Relaxed structures: Pnma SrSnO3(001) on F-43m CdS(110)

1 cell of SrSnO3(001) on 2 of CdS(110), with [100] along [001]; the film is strained by +2.6% and +2.5% in the plane and −1.9% along its normal. The learned potential PET-MAD placed the film on the substrate, for up to three pairs of terminations. DFT then relaxed up to 6 Å on each side of the interface, with the rest of the substrate held and the rest of the film rigid, and the same atoms of each slab alone.

The interface (22 Cd, 42 O, 22 S, 14 Sn and 14 Sr atoms), relaxed in r2SCAN+rVV10:
114
Lattice="0 5.862 0 -8.2902 0 0 0 0 56" pbc="T T F"
S -6.21 1.59 7.528
S -2.065 1.59 7.528
Cd -8.283 0.443 8.177
Cd -4.138 0.443 8.177
Cd -6.213 2.965 9.625
Cd -2.067 2.965 9.625
S -8.285 4.418 9.794
S -4.14 4.418 9.794
S -6.214 1.511 11.766
S -2.069 1.511 11.766
Cd -8.287 0.048 11.86
Cd -4.142 0.048 11.86
Cd -6.218 2.931 13.87
Cd -2.072 2.931 13.87
S -4.145 4.396 13.87
S 0 4.396 13.87
Cd -4.145 0 15.943
Cd 0 0 15.943
S -6.218 1.466 15.943
S -2.072 1.466 15.943
Cd -6.218 2.931 18.015
Cd -2.072 2.931 18.015
S -4.145 4.396 18.015
S 0 4.396 18.015
Cd -4.145 0 20.088
Cd 0 0 20.088
S -6.218 1.466 20.088
S -2.072 1.466 20.088
Cd -6.218 2.931 22.16
Cd -2.072 2.931 22.16
S -4.145 4.396 22.16
S 0 4.396 22.16
Cd -4.151 0.096 24.158
S -6.257 1.478 24.242
S -2.045 1.478 24.242
Cd -0.006 5.837 24.233
S -4.157 4.369 26.113
Cd -6.193 2.946 26.336
Cd -2.12 2.946 26.336
S -0.011 4.349 26.307
Cd -0.016 0.19 28.109
Cd -4.162 5.495 28.337
S -6.143 1.514 28.409
S -2.179 1.515 28.409
O -5.861 4.477 29.569
O -2.463 4.478 29.568
Sr -0.017 3.227 30.355
O -0.017 5.824 30.385
Sr -4.162 2.965 30.575
Sn -6.216 0.133 30.781
Sn -2.108 0.134 30.781
O -4.162 0.475 31.102
O -6.59 1.91 31.751
O -1.734 1.909 31.75
O -6.465 4.835 32.419
O -1.859 4.835 32.417
O -4.162 3.159 33.106
Sr -0.018 0.362 33.456
Sn -6.249 3.076 33.454
Sn -2.076 3.076 33.453
Sr -4.162 5.769 33.599
O -0.017 2.968 33.839
O -5.969 1.389 34.639
O -2.356 1.391 34.641
O -5.95 4.314 35.087
O -2.375 4.317 35.083
O -0.018 0.033 35.93
Sr -4.161 2.865 36.223
Sn -6.235 0.129 36.276
Sn -2.09 0.128 36.277
Sr -0.019 3.255 36.33
O -4.163 0.22 36.621
O -6.523 1.806 37.465
O -1.805 1.801 37.468
O -6.517 4.736 37.89
O -1.808 4.732 37.888
O -4.163 3.144 38.734
Sr -0.018 0.324 39.027
Sn -6.235 3.06 39.081
Sn -2.09 3.059 39.081
Sr -4.159 5.797 39.134
O -0.017 2.97 39.426
O -5.951 1.381 40.268
O -2.37 1.384 40.271
O -5.95 4.314 40.695
O -2.375 4.317 40.692
O -0.018 0.033 41.538
Sr -4.161 2.865 41.831
Sn -6.235 0.129 41.884
Sn -2.09 0.128 41.885
Sr -0.019 3.255 41.939
O -4.163 0.22 42.23
O -6.523 1.806 43.074
O -1.805 1.801 43.077
O -6.517 4.736 43.499
O -1.808 4.732 43.496
O -4.163 3.185 44.379
Sr -0.018 0.33 44.583
Sn -6.242 3.054 44.705
Sn -2.083 3.053 44.706
Sr -4.163 5.752 44.712
O -0.017 2.93 45.048
O -6.013 1.262 45.673
O -2.316 1.264 45.675
O -6.031 4.193 46.462
O -2.294 4.194 46.46
O -0.017 5.649 47.23
Sn -6.222 0.186 47.367
Sn -2.099 0.186 47.367
Sr -0.015 3.012 47.594
O -4.161 5.86 47.62
Sr -4.161 2.795 47.674
O -6.342 1.79 48.474
O -1.976 1.79 48.473

The strained slab of Pnma SrSnO3(001) alone (42 O, 14 Sn and 14 Sr atoms), relaxed in r2SCAN+rVV10:
70
Lattice="0 5.862 0 -8.2902 0 0 0 0 32" pbc="T T F"
O -6.123 4.349 6.603
O -2.207 4.349 6.601
Sr -0.02 3.334 7.377
O -0.02 0.234 7.466
Sr -4.165 3.11 7.475
Sn -6.247 0.077 7.716
Sn -2.083 0.077 7.715
O -4.165 0.462 7.862
O -6.449 1.935 8.616
O -1.881 1.935 8.616
O -6.443 4.872 9.413
O -1.886 4.872 9.411
O -4.165 3.19 10.033
Sr -0.02 0.38 10.368
Sn -6.232 3.073 10.367
Sn -2.098 3.073 10.367
Sr -4.165 5.799 10.496
O -0.02 2.947 10.695
O -5.97 1.396 11.568
O -2.36 1.398 11.57
O -5.953 4.304 12.011
O -2.378 4.307 12.008
O -0.02 0.024 12.854
Sr -4.163 2.856 13.147
Sn -6.238 0.12 13.2
Sn -2.093 0.119 13.201
Sr -0.022 3.246 13.255
O -4.165 0.211 13.546
O -6.525 1.796 14.39
O -1.808 1.792 14.393
O -6.52 4.727 14.815
O -1.811 4.722 14.812
O -4.166 3.135 15.659
Sr -0.021 0.314 15.951
Sn -2.093 3.049 16.005
Sn -6.238 3.05 16.006
Sr -4.162 5.787 16.058
O -0.019 2.961 16.35
O -5.954 1.371 17.193
O -2.373 1.374 17.195
O -5.953 4.304 17.62
O -2.378 4.307 17.616
O -0.02 0.024 18.463
Sn -6.238 0.12 18.809
Sn -2.093 0.119 18.809
Sr -4.163 2.856 18.756
Sr -0.022 3.246 18.863
O -4.165 0.211 19.154
O -6.525 1.796 19.998
O -1.808 1.792 20.001
O -6.52 4.727 20.423
O -1.811 4.722 20.421
O -4.165 3.176 21.303
Sr -0.021 0.32 21.507
Sn -6.244 3.044 21.629
Sn -2.086 3.044 21.63
Sr -4.165 5.742 21.636
O -0.02 2.92 21.972
O -6.016 1.252 22.598
O -2.318 1.254 22.599
O -6.034 4.183 23.387
O -2.297 4.184 23.384
O -0.019 5.64 24.155
Sn -6.225 0.176 24.291
Sn -2.102 0.176 24.291
Sr -0.018 3.003 24.518
O -4.164 5.85 24.544
Sr -4.164 2.785 24.598
O -6.345 1.78 25.398
O -1.979 1.78 25.397

The interface (22 Cd, 42 O, 22 S, 14 Sn and 14 Sr atoms), relaxed in r2SCAN+rVV10:
114
Lattice="0 5.862 0 -8.2902 0 0 0 0 56" pbc="T T F"
S -6.21 1.59 7.126
S -2.065 1.59 7.126
Cd -8.283 0.443 7.774
Cd -4.138 0.443 7.774
Cd -6.213 2.965 9.223
Cd -2.067 2.965 9.223
S -8.285 4.418 9.392
S -4.14 4.418 9.392
S -6.214 1.511 11.363
S -2.069 1.511 11.363
Cd -8.287 0.048 11.457
Cd -4.142 0.048 11.457
Cd -6.218 2.931 13.467
Cd -2.072 2.931 13.467
S -4.145 4.396 13.467
S 0 4.396 13.467
Cd -4.145 0 15.54
Cd 0 0 15.54
S -6.218 1.466 15.54
S -2.072 1.466 15.54
Cd -6.218 2.931 17.613
Cd -2.072 2.931 17.613
S -4.145 4.396 17.613
S 0 4.396 17.613
Cd -4.145 0 19.685
Cd 0 0 19.685
S -6.218 1.466 19.685
S -2.072 1.466 19.685
Cd -6.218 2.931 21.758
Cd -2.072 2.931 21.758
S -4.145 4.396 21.758
S 0 4.396 21.758
Cd -4.134 0.022 23.799
Cd -0.007 0.022 23.799
S -6.216 1.469 23.835
S -2.071 1.487 23.847
S -4.136 4.382 25.846
S -0.001 4.382 25.846
Cd -6.214 2.938 25.91
Cd -2.069 2.915 25.963
Cd -8.244 0.112 27.756
Cd -4.177 0.112 27.755
S -2.066 1.529 28.06
S -6.211 1.632 28.059
O -8.16 5.153 29.81
O -4.255 5.153 29.809
Sr -2.062 0.372 30.779
Sr -6.208 0.586 30.831
Sn -8.276 3.595 30.988
Sn -4.138 3.596 30.987
O -2.062 3.614 30.979
O -6.207 3.365 31.252
O -3.961 1.756 31.872
O -0.164 1.756 31.872
O -4 4.762 32.646
O -0.124 4.761 32.647
O -6.207 0.616 33.4
Sr -2.062 3.426 33.64
Sn -8.268 0.675 33.66
Sn -4.146 0.675 33.659
Sr -6.207 3.82 33.786
O -2.062 0.777 33.941
O -8.047 2.365 34.845
O -4.367 2.363 34.847
O -7.995 5.303 35.294
O -4.42 5.3 35.291
O -2.062 3.722 36.137
Sr -6.205 0.89 36.431
Sr -2.063 0.499 36.538
Sn -8.28 3.625 36.484
Sn -4.135 3.627 36.484
O -6.207 3.534 36.829
O -0.277 1.949 37.673
O -3.85 1.953 37.676
O -3.853 4.885 38.096
O -0.272 4.88 38.098
O -6.208 0.611 38.942
Sr -2.063 3.431 39.235
Sn -8.28 0.695 39.289
Sn -4.135 0.696 39.288
Sr -6.204 3.82 39.342
O -2.061 0.784 39.634
O -7.995 2.374 40.476
O -4.415 2.371 40.479
O -7.995 5.303 40.903
O -4.42 5.3 40.9
O -2.062 3.722 41.746
Sr -6.205 0.89 42.039
Sr -2.063 0.499 42.147
Sn -8.28 3.625 42.092
Sn -4.135 3.627 42.093
O -6.207 3.534 42.438
O -0.277 1.949 43.282
O -3.85 1.953 43.285
O -3.853 4.885 43.704
O -0.272 4.88 43.707
O -6.228 0.788 44.541
Sr -2.05 3.432 44.842
Sn -8.279 0.677 44.912
Sn -4.142 0.704 44.894
Sr -6.2 3.705 44.926
O -2.065 0.711 45.254
O -8.142 2.461 45.888
O -4.691 5.202 46.231
O -4.204 2.221 46.411
O -8.008 5.326 46.698
O -2.061 3.852 47.425
Sn -8.252 3.468 47.617
Sn -4.169 3.918 47.66
Sr -2.05 0.648 47.8
Sr -6.144 0.814 47.904
O -6.167 3.411 47.912
O -0.151 1.874 48.722
O -4.07 5.47 48.866

The strained slab of Pnma SrSnO3(001) alone (42 O, 14 Sn and 14 Sr atoms), relaxed in r2SCAN+rVV10:
70
Lattice="0 5.862 0 -8.2902 0 0 0 0 32" pbc="T T F"
O -8.164 5.277 6.51
O -4.244 5.277 6.509
Sr -2.059 0.434 7.283
Sr -6.204 0.654 7.383
O -2.059 3.524 7.374
Sn -8.286 3.686 7.623
Sn -4.122 3.686 7.622
O -6.204 3.302 7.767
O -3.922 1.827 8.523
O -0.196 1.827 8.523
O -3.926 4.753 9.32
O -0.192 4.752 9.321
O -6.204 0.574 9.941
Sn -8.271 0.69 10.275
Sn -4.138 0.69 10.274
Sr -2.059 3.384 10.276
Sr -6.204 3.826 10.402
O -2.059 0.816 10.601
O -8.011 2.368 11.476
O -4.399 2.366 11.478
O -7.992 5.322 11.918
O -4.417 5.319 11.915
O -2.06 3.74 12.761
Sr -6.203 0.908 13.055
Sn -8.278 3.644 13.107
Sn -4.132 3.645 13.108
Sr -2.061 0.518 13.162
O -6.205 3.553 13.453
O -3.848 1.972 14.3
O -0.275 1.968 14.297
O -3.85 4.904 14.72
O -0.269 4.899 14.722
O -6.205 0.629 15.566
Sn -8.277 0.713 15.913
Sn -4.133 0.715 15.912
Sr -2.061 3.45 15.858
Sr -6.202 3.839 15.966
O -2.059 0.803 16.258
O -7.993 2.393 17.1
O -4.412 2.39 17.103
O -7.992 5.322 17.527
O -4.417 5.319 17.524
O -2.06 3.74 18.37
Sr -6.203 0.908 18.663
Sn -8.278 3.644 18.716
Sn -4.132 3.645 18.717
Sr -2.061 0.518 18.771
O -6.205 3.553 19.062
O -3.848 1.972 19.909
O -0.275 1.968 19.906
O -3.85 4.904 20.328
O -0.269 4.899 20.331
O -6.226 0.807 21.165
Sn -8.277 0.696 21.536
Sn -4.14 0.723 21.518
Sr -2.048 3.451 21.466
Sr -6.197 3.724 21.55
O -2.063 0.729 21.878
O -8.139 2.48 22.512
O -4.689 5.22 22.855
O -4.201 2.24 23.035
O -8.005 5.345 23.322
O -2.058 3.871 24.049
Sn -8.25 3.487 24.241
Sn -4.166 3.937 24.284
Sr -2.047 0.667 24.423
Sr -6.142 0.833 24.528
O -6.164 3.43 24.536
O -0.148 1.893 25.346
O -4.068 5.488 25.49
